Relaxed crystal structures

Fe2NiSi3 (P212121), relaxed in r2SCAN:
{"group": "P2_12_12_1", "cell": {"a": 13.308, "b": 4.414, "c": 4.437}, "sites": [["Ni", "4a", 0.0467, 0.1395, 0.1521], ["Fe", "4a", 0.3821, 0.1434, 0.1458], ["Fe", "4a", 0.7114, 0.1436, 0.1304], ["Si", "4a", 0.279, 0.842, 0.8556], ["Si", "4a", 0.6185, 0.8418, 0.8343], ["Si", "4a", 0.9489, 0.8434, 0.8348]]}

Fe2NiSi3 (P212121), no spin, relaxed in r2SCAN:
{"group": "P2_12_12_1", "cell": {"a": 13.227, "b": 4.415, "c": 4.408}, "sites": [["Ni", "4a", 0.0484, 0.1371, 0.151], ["Fe", "4a", 0.3818, 0.1494, 0.1412], ["Fe", "4a", 0.7123, 0.14, 0.1299], ["Si", "4a", 0.2782, 0.8435, 0.8545], ["Si", "4a", 0.6172, 0.8441, 0.8366], ["Si", "4a", 0.9485, 0.8388, 0.8355]]}

Ti4Fe7Si (P-3m1), relaxed in r2SCAN:
{"group": "P-3m1", "cell": {"a": 4.81, "c": 7.881}, "sites": [["Ti", "2d", "1/3", "2/3", 0.0618], ["Ti", "2d", "1/3", "2/3", 0.4375], ["Si", "1a", 0, 0, 0], ["Fe", "1b", 0, 0, 0.5], ["Fe", "6i", 0.8306, 0.1694, 0.2506]]}

TiNbFe2CoSi (Cmc21), relaxed in r2SCAN:
{"group": "Cmc2_1", "cell": {"a": 4.802, "b": 8.282, "c": 7.861}, "sites": [["Ti", "4a", 0, 0.3327, 0.062], ["Nb", "4a", 0, 0.337, 0.4372], ["Si", "4a", 0, -0.0021, 0.0008], ["Co", "4a", 0, 0.8326, 0.2506], ["Fe", "8b", 0.2441, 0.5874, 0.2495]]}

Ti2Fe2NiSi (Cmcm), relaxed in r2SCAN:
{"group": "Cmcm", "cell": {"a": 4.764, "b": 8.416, "c": 7.624}, "sites": [["Ti", "8f", 0, 0.3343, 0.0623], ["Fe", "8g", 0.2405, 0.588, 0.25], ["Ni", "4c", 0, 0.8355, 0.25], ["Si", "4a", 0, 0, 0]]}

Ti4Fe6CoAl (P-3m1), relaxed in r2SCAN:
{"group": "P-3m1", "cell": {"a": 4.83, "c": 7.915}, "sites": [["Ti", "2d", "1/3", "2/3", 0.0638], ["Ti", "2d", "1/3", "2/3", 0.4375], ["Al", "1a", 0, 0, 0], ["Co", "1b", 0, 0, 0.5], ["Fe", "6i", 0.8303, 0.1697, 0.2556]]}

Zr4Fe6CoAl (P-3m1), relaxed in r2SCAN:
{"group": "P-3m1", "cell": {"a": 5.036, "c": 8.207}, "sites": [["Zr", "2d", "1/3", "2/3", 0.0625], ["Zr", "2d", "1/3", "2/3", 0.4388], ["Al", "1a", 0, 0, 0], ["Co", "1b", 0, 0, 0.5], ["Fe", "6i", 0.8317, 0.1683, 0.2542]]}

Zr4Fe7Si (P-3m1), relaxed in r2SCAN:
{"group": "P-3m1", "cell": {"a": 5.003, "c": 8.245}, "sites": [["Zr", "2d", "1/3", "2/3", 0.0617], ["Zr", "2d", "1/3", "2/3", 0.4372], ["Si", "1a", 0, 0, 0], ["Fe", "1b", 0, 0, 0.5], ["Fe", "6i", 0.8322, 0.1678, 0.2513]]}

Zr4Fe7Si (R-3m), relaxed in r2SCAN:
{"group": "R-3m", "cell": {"a": 5.008, "c": 24.605}, "sites": [["Zr", "6c", 0, 0, 0.3122], ["Zr", "6c", 0, 0, 0.1879], ["Si", "3a", 0, 0, 0], ["Fe", "3b", 0, 0, 0.5], ["Fe", "18h", 0.4994, 0.5006, 0.2494]]}

Zr4Fe7Si (Pnnm), relaxed in r2SCAN:
{"group": "Pnnm", "cell": {"a": 8.673, "b": 8.256, "c": 4.996}, "sites": [["Zr", "4g", 0.3342, 0.0632, 0], ["Zr", "4g", 0.3318, 0.4388, 0], ["Si", "2a", 0, 0, 0], ["Fe", "2c", 0, 0.5, 0], ["Fe", "4g", 0.8317, 0.2486, 0], ["Fe", "8h", 0.5837, 0.2489, 0.2488]]}
